Relaxed structures from a DFT study of one Al atom on free-standing monolayer 1H-MoS2 with a vacancy of one Mo and all its six S neighbours

They can include metastable forms and reference structures, such as a clean host or a free molecule. Learned potentials proposed many of the starting structures, and made any amorphous part.

A slab (AlMo26S48, net moment 1 μB), relaxed in r2SCAN+rVV10:
75
Lattice="14.2758 8.2421 0 -14.2758 8.2421 0 0 0 17" pbc="T T F"
S 3.015 1.74 6.95
S -1.55 4.431 6.961
S 1.548 4.431 6.96
S -4.748 4.549 6.956
S 4.746 4.549 6.955
S 7.963 4.596 6.953
S -6.374 7.334 6.956
S -3.165 7.297 6.956
S -0.001 7.284 6.955
S 3.163 7.297 6.956
S 6.373 7.334 6.956
S -9.661 7.361 6.956
S 9.659 7.361 6.956
S 11.258 9.982 6.951
S -7.963 10.077 6.954
S -4.737 10.093 6.955
S -1.563 10.102 6.958
S 1.561 10.102 6.957
S 4.735 10.093 6.955
S 7.961 10.077 6.955
S 6.311 12.838 6.954
S -3.069 12.924 6.958
S 3.067 12.924 6.958
S -0.001 13.04 6.951
Al 0 0.008 8.501
Mo -1.446 2.607 8.5
Mo 1.444 2.607 8.499
Mo 4.704 2.714 8.501
Mo -3.154 5.438 8.502
Mo -0.001 5.416 8.501
Mo 3.152 5.438 8.502
Mo -6.356 5.49 8.502
Mo 6.355 5.49 8.502
Mo 9.58 5.529 8.501
Mo -11.29 8.178 8.499
Mo -4.759 8.241 8.502
Mo -1.577 8.235 8.502
Mo 1.575 8.235 8.502
Mo 4.757 8.241 8.503
Mo 11.288 8.178 8.499
Mo -7.99 8.252 8.501
Mo 7.988 8.252 8.501
Mo -6.343 10.999 8.502
Mo -3.134 11.034 8.501
Mo 3.132 11.034 8.502
Mo 6.341 10.999 8.502
Mo 9.57 10.956 8.501
Mo -0.001 11.067 8.501
Mo 4.694 13.772 8.501
Mo -1.559 13.947 8.499
Mo 1.557 13.947 8.499
S -1.549 4.429 10.041
S 1.547 4.429 10.041
S -4.748 4.548 10.048
S 4.746 4.548 10.048
S 7.964 4.597 10.049
S -6.376 7.334 10.048
S -3.165 7.296 10.048
S -0.001 7.284 10.05
S 3.163 7.296 10.048
S 6.373 7.334 10.048
S -9.662 7.361 10.044
S 9.66 7.361 10.044
S -11.262 9.98 10.049
S 11.261 9.98 10.049
S -7.964 10.077 10.048
S -4.737 10.094 10.049
S -1.562 10.103 10.046
S 1.561 10.103 10.046
S 4.735 10.094 10.049
S 7.962 10.077 10.049
S 6.31 12.839 10.05
S -3.068 12.925 10.043
S 3.066 12.926 10.043
S -0.001 13.042 10.049
